Relaxed structures from a DFT study of an adlayer of atomic Cl on Si-terminated NbSi2(10-12)

They can include metastable forms and reference structures, such as a clean host or a free molecule. Learned potentials proposed many of the starting structures, and made any amorphous part.

A slab (Cl17Nb27Si60), relaxed in rev-vdW-DF2 with the first 45 atoms held:
104
Lattice="14.3393 0 0 -4.658 10.7008 0 0 0 22.5" pbc="T T F"
Si 10.837 1.617 6
Si 6.56 2.243 6.037
Si -0.275 5.184 6
Si 9.787 5.81 6.037
Si 2.952 8.751 6
Si -1.325 9.377 6.037
Si 13.782 0.504 6.487
Si 2.67 4.071 6.487
Si 5.897 7.638 6.487
Nb 8.364 0.541 6.881
Si 4.105 1.081 6.863
Nb 11.592 4.108 6.881
Si 7.332 4.648 6.863
Nb 0.479 7.674 6.881
Si 10.559 8.215 6.863
Nb 0.284 2.986 7.313
Nb 3.511 6.553 7.313
Nb 6.738 10.12 7.313
Nb 1.702 0.082 7.744
Nb 4.929 3.648 7.744
Nb 8.156 7.215 7.744
Si 9.119 3.031 7.763
Si -1.993 6.598 7.763
Si 1.234 10.165 7.763
Si 12.238 1.901 8.138
Si 1.126 5.468 8.138
Si 4.353 9.035 8.138
Si 6.803 2.023 8.588
Si 2.526 2.649 8.626
Si 10.03 5.59 8.588
Si 5.753 6.216 8.626
Si -1.082 9.157 8.588
Si 8.981 9.783 8.626
Si 9.748 0.911 9.076
Si -1.364 4.478 9.076
Si 1.863 8.045 9.076
Nb 4.331 0.947 9.47
Si 0.071 1.487 9.451
Nb 7.558 4.514 9.47
Si 3.298 5.054 9.451
Nb 10.785 8.081 9.47
Si 6.525 8.621 9.451
Nb 10.589 3.393 9.901
Nb -0.523 6.96 9.901
Nb 2.704 10.526 9.901
Si 5.074 3.426 10.32
Nb 0.899 4.04 10.297
Si 8.283 6.99 10.345
Nb 4.133 7.625 10.274
Nb 12.006 0.489 10.352
Si -2.761 10.552 10.381
Si 8.188 2.303 10.68
Si 0.307 9.407 10.721
Si 11.421 5.861 10.798
Si 12.838 3.091 11.136
Si 6.057 6 11.126
Si 2.759 2.361 11.193
Si 9.168 9.588 11.223
Si 5.004 10.232 11.236
Si 1.742 6.645 11.296
Si 5.683 1.33 11.748
Si 8.972 4.908 11.684
Si -2.205 8.376 11.729
Nb 0.342 1.431 11.929
Si 10.326 1.935 12.017
Si -0.681 5.481 11.995
Nb 6.705 8.415 12.03
Nb 3.516 4.886 12.072
Si 2.504 9.026 12.144
Nb 6.525 3.76 12.403
Nb 9.764 7.386 12.385
Nb 3.334 0.111 12.613
Si 4.305 7.353 12.77
Nb 8.012 0.983 12.877
Si 12.357 1.106 12.944
Si 1.045 4.027 12.88
Nb 0.07 8.025 12.893
Nb 11.323 4.206 13.105
Si -3.767 9.948 13.238
Si 4.168 2.712 13.271
Si 5.761 5.77 13.709
Si 4.578 9.439 13.73
Si 1.136 10.366 13.665
Si 8.788 3.492 13.777
Si -0.762 2.973 13.952
Cl 7.924 7.668 14.053
Si -1.41 6.133 14.168
Si 2.524 5.312 14.338
Cl 10.764 6.505 14.54
Cl 11.677 0.075 14.639
Cl 2.856 1.621 14.667
Cl -1.305 9.151 14.678
Cl 5.721 2.863 14.811
Cl 1.613 7.225 14.875
Cl 8.673 1.53 15.185
Cl -4.277 9.828 15.277
Cl 11.17 3.407 15.418
Cl 8.328 4.652 15.481
Cl 5.46 6.082 15.758
Cl 4.518 9.161 15.796
Cl 1.314 10.423 15.756
Cl -0.206 2.446 15.874
Cl 2.543 4.512 16.235
Cl -0.916 5.832 16.154

A slab (Cl17Nb27Si60), relaxed in rev-vdW-DF2 with the first 45 atoms held:
104
Lattice="14.3393 0 0 -4.658 10.7008 0 0 0 22.5" pbc="T T F"
Si 10.837 1.617 6
Si 6.56 2.243 6.037
Si -0.275 5.184 6
Si 9.787 5.81 6.037
Si 2.952 8.751 6
Si -1.325 9.377 6.037
Si 13.782 0.504 6.487
Si 2.67 4.071 6.487
Si 5.897 7.638 6.487
Nb 8.364 0.541 6.881
Si 4.105 1.081 6.863
Nb 11.592 4.108 6.881
Si 7.332 4.648 6.863
Nb 0.479 7.674 6.881
Si 10.559 8.215 6.863
Nb 0.284 2.986 7.313
Nb 3.511 6.553 7.313
Nb 6.738 10.12 7.313
Nb 1.702 0.082 7.744
Nb 4.929 3.648 7.744
Nb 8.156 7.215 7.744
Si 9.119 3.031 7.763
Si -1.993 6.598 7.763
Si 1.234 10.165 7.763
Si 12.238 1.901 8.138
Si 1.126 5.468 8.138
Si 4.353 9.035 8.138
Si 6.803 2.023 8.588
Si 2.526 2.649 8.626
Si 10.03 5.59 8.588
Si 5.753 6.216 8.626
Si -1.082 9.157 8.588
Si 8.981 9.783 8.626
Si 9.748 0.911 9.076
Si -1.364 4.478 9.076
Si 1.863 8.045 9.076
Nb 4.331 0.947 9.47
Si 0.071 1.487 9.451
Nb 7.558 4.514 9.47
Si 3.298 5.054 9.451
Nb 10.785 8.081 9.47
Si 6.525 8.621 9.451
Nb 10.589 3.393 9.901
Nb -0.523 6.96 9.901
Nb 2.704 10.526 9.901
Nb 0.903 4.085 10.289
Si 8.308 7.001 10.336
Nb 4.109 7.577 10.261
Nb 12.013 0.497 10.393
Si 5.118 3.48 10.388
Si -2.791 10.543 10.352
Si 8.229 2.292 10.725
Si 11.435 5.85 10.694
Si 0.296 9.403 10.702
Si 12.871 3.041 11.117
Si 9.31 9.555 11.145
Si 2.743 2.451 11.198
Si 5.969 5.951 11.238
Si 1.697 6.653 11.214
Si 4.963 10.244 11.301
Si 5.694 1.331 11.656
Si -2.152 8.461 11.677
Si 8.942 4.867 11.785
Nb 0.33 1.393 12.014
Nb 3.48 4.986 11.973
Si 2.487 9.011 11.995
Si 10.423 1.906 12.088
Si -0.745 5.442 12.101
Nb 6.745 8.502 12.106
Nb 3.415 0.241 12.448
Nb 9.816 7.294 12.428
Nb 6.587 3.694 12.62
Si 1.166 3.8 12.829
Nb 11.324 4.394 12.811
Si 4.391 7.9 12.789
Nb 7.889 0.902 12.866
Nb 0.093 8.007 12.926
Si 12.511 0.233 12.956
Si 4.064 2.844 13.266
Si 7.457 6.334 13.28
Si -2.309 6.76 13.624
Si 1.125 10.269 13.633
Si -1.017 2.912 13.717
Si 9.153 3.139 13.684
Si 9.475 9.412 13.798
Si 1.106 5.817 13.911
Cl 1.508 0.432 14.021
Cl 3.703 6.378 14.199
Si 6.013 9.299 14.43
Cl 6.64 2.162 14.706
Cl 6.342 5.151 14.746
Cl 9.061 6.468 14.818
Cl 4.126 10.345 14.935
Cl 4.285 0.332 15.002
Cl 11.569 0.672 14.996
Cl -1.539 8.158 15.05
Cl 1.517 8.621 15.092
Cl 3.39 3.201 15.259
Cl 11.842 5.206 15.272
Cl -0.457 2.633 15.735
Cl 9.382 3.144 15.77
Cl 9.398 9.47 15.912
Cl 1.079 5.588 15.979
Cl 6.115 8.284 16.24

A slab (Cl17Nb27Si60), relaxed in rev-vdW-DF2 with the first 45 atoms held:
104
Lattice="14.3393 0 0 -4.658 10.7008 0 0 0 22.5" pbc="T T F"
Si 10.837 1.617 6
Si 6.56 2.243 6.037
Si -0.275 5.184 6
Si 9.787 5.81 6.037
Si 2.952 8.751 6
Si -1.325 9.377 6.037
Si 13.782 0.504 6.487
Si 2.67 4.071 6.487
Si 5.897 7.638 6.487
Nb 8.364 0.541 6.881
Si 4.105 1.081 6.863
Nb 11.592 4.108 6.881
Si 7.332 4.648 6.863
Nb 0.479 7.674 6.881
Si 10.559 8.215 6.863
Nb 0.284 2.986 7.313
Nb 3.511 6.553 7.313
Nb 6.738 10.12 7.313
Nb 1.702 0.082 7.744
Nb 4.929 3.648 7.744
Nb 8.156 7.215 7.744
Si 9.119 3.031 7.763
Si -1.993 6.598 7.763
Si 1.234 10.165 7.763
Si 12.238 1.901 8.138
Si 1.126 5.468 8.138
Si 4.353 9.035 8.138
Si 6.803 2.023 8.588
Si 2.526 2.649 8.626
Si 10.03 5.59 8.588
Si 5.753 6.216 8.626
Si -1.082 9.157 8.588
Si 8.981 9.783 8.626
Si 9.748 0.911 9.076
Si -1.364 4.478 9.076
Si 1.863 8.045 9.076
Nb 4.331 0.947 9.47
Si 0.071 1.487 9.451
Nb 7.558 4.514 9.47
Si 3.298 5.054 9.451
Nb 10.785 8.081 9.47
Si 6.525 8.621 9.451
Nb 10.589 3.393 9.901
Nb -0.523 6.96 9.901
Nb 2.704 10.526 9.901
Nb 12.005 0.493 10.326
Si 5.074 3.43 10.318
Nb 0.9 4.038 10.3
Si 8.276 7.001 10.349
Nb 4.136 7.624 10.284
Si -2.759 10.552 10.376
Si 8.178 2.301 10.678
Si 0.3 9.407 10.72
Si 11.424 5.858 10.8
Si 12.846 3.092 11.125
Si 6.065 6.008 11.136
Si 2.763 2.363 11.194
Si 9.162 9.587 11.229
Si 4.993 10.225 11.238
Si 1.741 6.631 11.291
Si 5.68 1.327 11.747
Si 8.983 4.908 11.676
Si -2.197 8.376 11.723
Nb 0.348 1.423 11.926
Si 10.311 1.925 11.996
Si -0.68 5.471 11.99
Nb 3.522 4.884 12.07
Nb 6.709 8.47 12.059
Si 2.472 8.996 12.113
Nb 6.529 3.754 12.399
Nb 9.794 7.372 12.373
Nb 3.331 0.11 12.611
Si 4.334 7.331 12.785
Nb 8.012 0.983 12.891
Si 12.354 1.165 12.884
Si 1.05 4.019 12.887
Nb 0.067 8.019 12.893
Nb 11.34 4.166 13.107
Si -3.767 9.926 13.226
Si 4.175 2.713 13.27
Si 8.794 3.489 13.745
Si 5.836 5.776 13.728
Si 1.126 10.357 13.656
Si 4.447 9.401 13.751
Si -0.743 2.946 13.977
Cl 7.912 7.435 14.018
Si -1.395 6.095 14.172
Si 2.532 5.316 14.335
Cl 7.012 10.427 14.312
Cl 10.783 6.465 14.539
Cl 2.868 1.617 14.668
Cl -1.319 9.142 14.673
Cl 5.744 2.84 14.801
Cl 1.595 7.218 14.878
Cl 8.722 1.444 15.183
Cl 10.015 9.767 15.253
Cl 11.205 3.322 15.415
Cl 8.371 4.558 15.515
Cl 1.3 10.415 15.749
Cl 5.491 6.039 15.779
Cl 4.488 9.111 15.813
Cl -0.179 2.384 15.887
Cl 2.549 4.511 16.233
Cl -0.905 5.782 16.158

A slab (Cl19Nb27Si60), relaxed in rev-vdW-DF2 with the first 45 atoms held:
106
Lattice="14.3393 0 0 -4.658 10.7008 0 0 0 22.5" pbc="T T F"
Si 10.837 1.617 6
Si 6.56 2.243 6.037
Si -0.275 5.184 6
Si 9.787 5.81 6.037
Si 2.952 8.751 6
Si -1.325 9.377 6.037
Si 13.782 0.504 6.487
Si 2.67 4.071 6.487
Si 5.897 7.638 6.487
Nb 8.364 0.541 6.881
Si 4.105 1.081 6.863
Nb 11.592 4.108 6.881
Si 7.332 4.648 6.863
Nb 0.479 7.674 6.881
Si 10.559 8.215 6.863
Nb 0.284 2.986 7.313
Nb 3.511 6.553 7.313
Nb 6.738 10.12 7.313
Nb 1.702 0.082 7.744
Nb 4.929 3.648 7.744
Nb 8.156 7.215 7.744
Si 9.119 3.031 7.763
Si -1.993 6.598 7.763
Si 1.234 10.165 7.763
Si 12.238 1.901 8.138
Si 1.126 5.468 8.138
Si 4.353 9.035 8.138
Si 6.803 2.023 8.588
Si 2.526 2.649 8.626
Si 10.03 5.59 8.588
Si 5.753 6.216 8.626
Si -1.082 9.157 8.588
Si 8.981 9.783 8.626
Si 9.748 0.911 9.076
Si -1.364 4.478 9.076
Si 1.863 8.045 9.076
Nb 4.331 0.947 9.47
Si 0.071 1.487 9.451
Nb 7.558 4.514 9.47
Si 3.298 5.054 9.451
Nb 10.785 8.081 9.47
Si 6.525 8.621 9.451
Nb 10.589 3.393 9.901
Nb -0.523 6.96 9.901
Nb 2.704 10.526 9.901
Si 5.132 3.43 10.331
Nb 0.878 4.056 10.263
Si 8.341 6.991 10.345
Nb 4.14 7.63 10.318
Nb 12.005 0.47 10.365
Si -2.79 10.551 10.363
Si 8.254 2.277 10.667
Si 11.468 5.838 10.691
Si 0.335 9.416 10.675
Si 2.609 2.313 11.155
Si 12.842 3.017 11.188
Si 5.955 5.988 11.218
Si 1.719 6.632 11.233
Si 9.256 9.556 11.16
Si 4.929 10.175 11.294
Si 5.715 1.219 11.623
Si 8.954 4.824 11.644
Si -2.2 8.406 11.641
Nb 0.299 1.323 12.107
Si 10.404 1.908 12.099
Si -0.699 5.511 12.096
Nb 6.782 8.504 12.087
Si 2.54 9.025 12.113
Nb 3.494 5.014 12.194
Nb 3.365 0.076 12.534
Nb 6.547 3.641 12.499
Nb 9.743 7.292 12.504
Nb 7.918 0.952 12.786
Si 1.191 4.136 12.796
Nb 0.045 8.042 12.774
Si 12.352 0.449 12.943
Si 4.153 2.6 12.909
Nb 11.18 4.535 12.869
Si 4.195 7.496 12.942
Si 7.381 6.066 13.236
Si -3.717 9.777 13.395
Si -0.771 3.216 13.593
Si 9.082 3.159 13.682
Si -2.079 6.788 13.694
Si 1.205 10.26 13.66
Cl 8.288 8.594 14.06
Cl 4.871 4.502 14.287
Si 5.413 9.031 14.29
Cl -1.268 9.272 14.515
Cl 6.582 2.173 14.597
Cl 9.852 5.848 14.573
Cl 3.384 1.647 14.662
Si 2.611 5.775 14.712
Cl 0.36 1.802 14.784
Cl 11.805 0.723 14.943
Cl 0.995 7.134 14.923
Cl 4.17 10.635 14.894
Cl 12.281 3.791 15.157
Cl 7.049 6.017 15.337
Cl -3.908 9.698 15.571
Cl 9.265 3.048 15.786
Cl -1.947 6.773 15.833
Cl 1.282 10.157 15.783
Cl 1.87 4.279 16.006
Cl 3.776 6.693 16.197
Cl 6.063 8.773 16.26

A slab (Cl19Nb27Si60), relaxed in rev-vdW-DF2 with the first 45 atoms held:
106
Lattice="14.3393 0 0 -4.658 10.7008 0 0 0 22.5" pbc="T T F"
Si 10.837 1.617 6
Si 6.56 2.243 6.037
Si -0.275 5.184 6
Si 9.787 5.81 6.037
Si 2.952 8.751 6
Si -1.325 9.377 6.037
Si 13.782 0.504 6.487
Si 2.67 4.071 6.487
Si 5.897 7.638 6.487
Nb 8.364 0.541 6.881
Si 4.105 1.081 6.863
Nb 11.592 4.108 6.881
Si 7.332 4.648 6.863
Nb 0.479 7.674 6.881
Si 10.559 8.215 6.863
Nb 0.284 2.986 7.313
Nb 3.511 6.553 7.313
Nb 6.738 10.12 7.313
Nb 1.702 0.082 7.744
Nb 4.929 3.648 7.744
Nb 8.156 7.215 7.744
Si 9.119 3.031 7.763
Si -1.993 6.598 7.763
Si 1.234 10.165 7.763
Si 12.238 1.901 8.138
Si 1.126 5.468 8.138
Si 4.353 9.035 8.138
Si 6.803 2.023 8.588
Si 2.526 2.649 8.626
Si 10.03 5.59 8.588
Si 5.753 6.216 8.626
Si -1.082 9.157 8.588
Si 8.981 9.783 8.626
Si 9.748 0.911 9.076
Si -1.364 4.478 9.076
Si 1.863 8.045 9.076
Nb 4.331 0.947 9.47
Si 0.071 1.487 9.451
Nb 7.558 4.514 9.47
Si 3.298 5.054 9.451
Nb 10.785 8.081 9.47
Si 6.525 8.621 9.451
Nb 10.589 3.393 9.901
Nb -0.523 6.96 9.901
Nb 2.704 10.526 9.901
Nb 12.003 0.48 10.314
Si 5.128 3.429 10.332
Nb 0.879 4.058 10.266
Nb 4.132 7.608 10.267
Si 8.342 6.999 10.355
Si -2.795 10.555 10.363
Si 8.254 2.268 10.678
Si 11.469 5.837 10.686
Si 0.337 9.415 10.677
Si 2.617 2.324 11.151
Si 12.846 3.004 11.178
Si 5.945 5.994 11.233
Si 1.731 6.643 11.232
Si 9.244 9.556 11.174
Si 4.935 10.154 11.265
Si 5.721 1.211 11.63
Si 8.947 4.818 11.642
Si -2.198 8.405 11.629
Nb 0.299 1.321 12.113
Si 10.419 1.882 12.094
Si -0.704 5.515 12.091
Si 2.566 8.969 12.147
Nb 3.511 5.011 12.164
Nb 6.763 8.534 12.199
Nb 3.357 0.08 12.53
Nb 6.548 3.644 12.5
Nb 9.762 7.274 12.513
Nb 7.926 0.921 12.799
Si 1.209 4.174 12.802
Nb 0.038 8.039 12.775
Si 12.388 0.381 12.868
Si 4.154 2.596 12.909
Nb 11.177 4.523 12.858
Si 4.322 7.539 12.884
Si 7.375 6.055 13.274
Si -3.71 9.775 13.414
Si -0.757 3.247 13.575
Si 9.087 3.13 13.679
Si -2.103 6.795 13.684
Si 1.199 10.25 13.653
Cl 8.361 8.507 14.155
Cl 4.873 4.515 14.278
Cl -1.281 9.264 14.505
Si 5.867 9.469 14.521
Cl 6.585 2.172 14.592
Cl 9.821 5.782 14.566
Si 2.695 5.9 14.631
Cl 3.375 1.647 14.66
Cl 0.339 1.85 14.818
Cl 0.946 7.075 14.917
Cl 11.76 0.686 14.995
Cl 4.096 10.512 14.962
Cl 12.251 3.756 15.141
Cl 7.019 6.039 15.381
Cl -3.886 9.761 15.601
Cl 9.271 2.998 15.786
Cl -1.99 6.764 15.825
Cl 1.235 10.166 15.785
Cl 2.12 4.389 16.009
Cl 3.851 6.999 16
Cl 6.252 8.892 16.501

A slab (Cl19Nb27Si60), relaxed in rev-vdW-DF2 with the first 45 atoms held:
106
Lattice="14.3393 0 0 -4.658 10.7008 0 0 0 22.5" pbc="T T F"
Si 10.837 1.617 6
Si 6.56 2.243 6.037
Si -0.275 5.184 6
Si 9.787 5.81 6.037
Si 2.952 8.751 6
Si -1.325 9.377 6.037
Si 13.782 0.504 6.487
Si 2.67 4.071 6.487
Si 5.897 7.638 6.487
Nb 8.364 0.541 6.881
Si 4.105 1.081 6.863
Nb 11.592 4.108 6.881
Si 7.332 4.648 6.863
Nb 0.479 7.674 6.881
Si 10.559 8.215 6.863
Nb 0.284 2.986 7.313
Nb 3.511 6.553 7.313
Nb 6.738 10.12 7.313
Nb 1.702 0.082 7.744
Nb 4.929 3.648 7.744
Nb 8.156 7.215 7.744
Si 9.119 3.031 7.763
Si -1.993 6.598 7.763
Si 1.234 10.165 7.763
Si 12.238 1.901 8.138
Si 1.126 5.468 8.138
Si 4.353 9.035 8.138
Si 6.803 2.023 8.588
Si 2.526 2.649 8.626
Si 10.03 5.59 8.588
Si 5.753 6.216 8.626
Si -1.082 9.157 8.588
Si 8.981 9.783 8.626
Si 9.748 0.911 9.076
Si -1.364 4.478 9.076
Si 1.863 8.045 9.076
Nb 4.331 0.947 9.47
Si 0.071 1.487 9.451
Nb 7.558 4.514 9.47
Si 3.298 5.054 9.451
Nb 10.785 8.081 9.47
Si 6.525 8.621 9.451
Nb 10.589 3.393 9.901
Nb -0.523 6.96 9.901
Nb 2.704 10.526 9.901
Si 5.089 3.414 10.272
Nb 0.874 4.058 10.261
Nb 4.14 7.63 10.302
Nb 12.007 0.466 10.356
Si 8.352 6.967 10.352
Si -2.793 10.542 10.356
Si 8.255 2.307 10.698
Si 11.447 5.821 10.724
Si 0.339 9.421 10.671
Si 2.602 2.304 11.132
Si 12.848 3.02 11.178
Si 5.947 6.007 11.18
Si 1.721 6.644 11.234
Si 9.261 9.541 11.154
Si 4.937 10.168 11.288
Si 5.733 1.247 11.671
Si 8.932 4.761 11.721
Si -2.185 8.387 11.663
Nb 0.302 1.311 12.105
Si 10.41 1.896 12.069
Si -0.654 5.508 12.12
Nb 6.797 8.498 12.078
Si 2.58 9.066 12.108
Nb 3.487 5.009 12.197
Nb 6.476 3.731 12.35
Nb 3.332 0.084 12.519
Nb 9.75 7.295 12.517
Nb 7.98 0.914 12.795
Si 1.2 4.066 12.793
Nb 0.096 8.096 12.787
Si 12.376 0.391 12.901
Si 4.145 2.603 12.886
Si 4.205 7.468 12.913
Nb 11.158 4.496 12.969
Si 7.392 6.078 13.171
Si -3.706 9.752 13.389
Si -0.78 3.179 13.589
Si 1.157 10.392 13.588
Si -1.976 6.755 13.725
Si 9.543 2.831 14.14
Cl 8.291 8.595 14.06
Cl 4.894 4.409 14.249
Si 5.416 8.96 14.281
Cl 7.303 2.709 14.497
Cl -1.229 9.302 14.535
Cl 3.307 1.715 14.632
Si 2.57 5.812 14.71
Cl 9.999 5.954 14.671
Cl 0.304 1.73 14.805
Cl 11.744 0.65 14.889
Cl 1.319 7.527 14.945
Cl 4.033 10.431 14.939
Cl 12.363 3.8 15.216
Cl 7.144 5.918 15.271
Cl -3.883 9.631 15.573
Cl 5.801 0.065 15.688
Cl -1.654 6.727 15.835
Cl 1.464 4.462 15.907
Cl 9.708 2.621 16.249
Cl 6.047 8.646 16.246
Cl 3.858 6.38 16.271

A slab (Cl20Nb27Si60), relaxed in rev-vdW-DF2 with the first 45 atoms held:
107
Lattice="14.3393 0 0 -4.658 10.7008 0 0 0 22.5" pbc="T T F"
Si 10.837 1.617 6
Si 6.56 2.243 6.037
Si -0.275 5.184 6
Si 9.787 5.81 6.037
Si 2.952 8.751 6
Si -1.325 9.377 6.037
Si 13.782 0.504 6.487
Si 2.67 4.071 6.487
Si 5.897 7.638 6.487
Nb 8.364 0.541 6.881
Si 4.105 1.081 6.863
Nb 11.592 4.108 6.881
Si 7.332 4.648 6.863
Nb 0.479 7.674 6.881
Si 10.559 8.215 6.863
Nb 0.284 2.986 7.313
Nb 3.511 6.553 7.313
Nb 6.738 10.12 7.313
Nb 1.702 0.082 7.744
Nb 4.929 3.648 7.744
Nb 8.156 7.215 7.744
Si 9.119 3.031 7.763
Si -1.993 6.598 7.763
Si 1.234 10.165 7.763
Si 12.238 1.901 8.138
Si 1.126 5.468 8.138
Si 4.353 9.035 8.138
Si 6.803 2.023 8.588
Si 2.526 2.649 8.626
Si 10.03 5.59 8.588
Si 5.753 6.216 8.626
Si -1.082 9.157 8.588
Si 8.981 9.783 8.626
Si 9.748 0.911 9.076
Si -1.364 4.478 9.076
Si 1.863 8.045 9.076
Nb 4.331 0.947 9.47
Si 0.071 1.487 9.451
Nb 7.558 4.514 9.47
Si 3.298 5.054 9.451
Nb 10.785 8.081 9.47
Si 6.525 8.621 9.451
Nb 10.589 3.393 9.901
Nb -0.523 6.96 9.901
Nb 2.704 10.526 9.901
Nb 12.002 0.495 10.343
Si 5.066 3.449 10.347
Nb 0.862 4.054 10.3
Si -2.762 10.599 10.328
Si 8.327 6.987 10.384
Nb 4.12 7.621 10.36
Si 8.21 2.314 10.701
Si 11.426 5.814 10.72
Si 0.379 9.404 10.739
Si 6.078 6.005 11.14
Si 2.765 2.449 11.191
Si 12.806 2.983 11.188
Si 9.176 9.529 11.181
Si 1.719 6.61 11.254
Si 4.964 10.182 11.251
Si 8.962 4.843 11.654
Si -2.042 8.45 11.66
Si 5.664 1.348 11.757
Nb 6.815 8.574 11.935
Nb 3.512 4.911 11.981
Si -0.733 5.386 11.996
Si 2.532 9.039 12.024
Nb 0.301 1.395 12.077
Si 10.348 1.914 12.097
Nb 6.565 3.779 12.415
Nb 3.331 0.282 12.559
Nb 9.849 7.224 12.623
Nb 7.99 0.86 12.805
Si 1.132 3.92 12.888
Si 4.697 7.391 12.869
Nb 0.167 7.934 12.959
Si -3.608 9.72 12.996
Nb 11.234 4.393 13.053
Si 12.288 0.198 13.171
Si 3.956 2.844 13.48
Si -2.055 6.792 13.553
Si 8.701 3.245 13.746
Si -0.984 2.808 13.846
Si 1.219 10.278 13.768
Si 6.276 5.869 13.874
Cl 7.677 7.65 14.029
Cl 1.483 0.855 14.243
Si 5.363 10.607 14.16
Si 1.02 5.81 14.344
Cl 3.213 5.949 14.367
Cl 9.62 5.637 14.539
Cl 5.736 3.076 14.731
Cl 10.269 8.616 14.8
Cl 11.328 2.627 14.861
Cl 4.675 8.595 14.873
Cl 4.267 0.289 15.082
Cl -1.253 8.171 15.064
Cl 1.622 8.54 15.094
Cl 7.307 0.621 15.191
Cl -1.888 5.316 15.198
Cl 8.236 10.56 15.239
Cl 2.869 3.098 15.36
Cl -0.229 2.765 15.837
Cl 8.568 3.308 15.894
Cl 6.104 5.896 15.993
Cl 10.096 0.306 16.294
Cl 0.948 5.752 16.448

A slab (Cl20Nb27Si60), relaxed in rev-vdW-DF2 with the first 45 atoms held:
107
Lattice="14.3393 0 0 -4.658 10.7008 0 0 0 22.5" pbc="T T F"
Si 10.837 1.617 6
Si 6.56 2.243 6.037
Si -0.275 5.184 6
Si 9.787 5.81 6.037
Si 2.952 8.751 6
Si -1.325 9.377 6.037
Si 13.782 0.504 6.487
Si 2.67 4.071 6.487
Si 5.897 7.638 6.487
Nb 8.364 0.541 6.881
Si 4.105 1.081 6.863
Nb 11.592 4.108 6.881
Si 7.332 4.648 6.863
Nb 0.479 7.674 6.881
Si 10.559 8.215 6.863
Nb 0.284 2.986 7.313
Nb 3.511 6.553 7.313
Nb 6.738 10.12 7.313
Nb 1.702 0.082 7.744
Nb 4.929 3.648 7.744
Nb 8.156 7.215 7.744
Si 9.119 3.031 7.763
Si -1.993 6.598 7.763
Si 1.234 10.165 7.763
Si 12.238 1.901 8.138
Si 1.126 5.468 8.138
Si 4.353 9.035 8.138
Si 6.803 2.023 8.588
Si 2.526 2.649 8.626
Si 10.03 5.59 8.588
Si 5.753 6.216 8.626
Si -1.082 9.157 8.588
Si 8.981 9.783 8.626
Si 9.748 0.911 9.076
Si -1.364 4.478 9.076
Si 1.863 8.045 9.076
Nb 4.331 0.947 9.47
Si 0.071 1.487 9.451
Nb 7.558 4.514 9.47
Si 3.298 5.054 9.451
Nb 10.785 8.081 9.47
Si 6.525 8.621 9.451
Nb 10.589 3.393 9.901
Nb -0.523 6.96 9.901
Nb 2.704 10.526 9.901
Nb 12.015 0.509 10.341
Nb 0.865 4.035 10.311
Nb 4.11 7.631 10.281
Si -2.79 10.569 10.326
Si 5.116 3.444 10.367
Si 8.316 6.979 10.382
Si 11.422 5.901 10.706
Si 0.31 9.412 10.701
Si 8.228 2.308 10.762
Si 12.812 3.106 11.184
Si 5.895 5.975 11.203
Si 1.746 6.619 11.239
Si 9.153 9.531 11.228
Si 4.988 10.206 11.233
Si 2.661 2.418 11.278
Si 5.734 1.295 11.621
Si 8.967 4.819 11.734
Si -2.122 8.331 11.65
Nb 3.549 4.925 11.919
Nb 0.216 1.406 12.007
Nb 6.782 8.486 12.04
Si 2.444 8.969 12.04
Si -0.727 5.398 12.064
Si 10.317 1.985 12.155
Nb 3.409 0.177 12.434
Nb 6.597 3.685 12.62
Nb 9.876 7.298 12.605
Nb 0.089 7.882 12.831
Nb 7.936 0.842 12.876
Si 1.316 4.259 12.945
Nb 11.268 4.583 12.901
Si -3.518 9.845 12.963
Si 7.34 6.19 13.153
Si 4.477 8.534 13.213
Si 4.048 2.828 13.281
Si 12.494 2.408 13.573
Si 1.03 10.156 13.646
Si 3.678 6.481 14.162
Cl 7.285 9.165 14.249
Cl -0.034 0.48 14.278
Cl 6.278 1.938 14.528
Si 8.524 2.822 14.5
Cl 6.086 5.092 14.66
Cl 1.591 6.938 14.668
Cl 10.511 8.587 14.682
Cl 3.005 0.288 14.823
Si 0.073 3.429 14.802
Cl 8.669 6.458 14.8
Cl 4.315 10.161 14.771
Cl 10.27 3.997 15.042
Si -2.357 6.185 15.112
Cl -1.038 7.902 15.131
Cl 11.678 1.323 15.213
Cl 3.657 3.241 15.326
Cl 1.261 9.95 15.747
Cl 4.133 6.715 16.225
Cl 0.902 2.31 16.393
Si -0.901 4.829 16.399
Cl 8.302 2.522 16.608
Cl 10.921 6.659 16.911
Cl 0.416 5.847 17.612
Cl 12.337 3.63 17.662
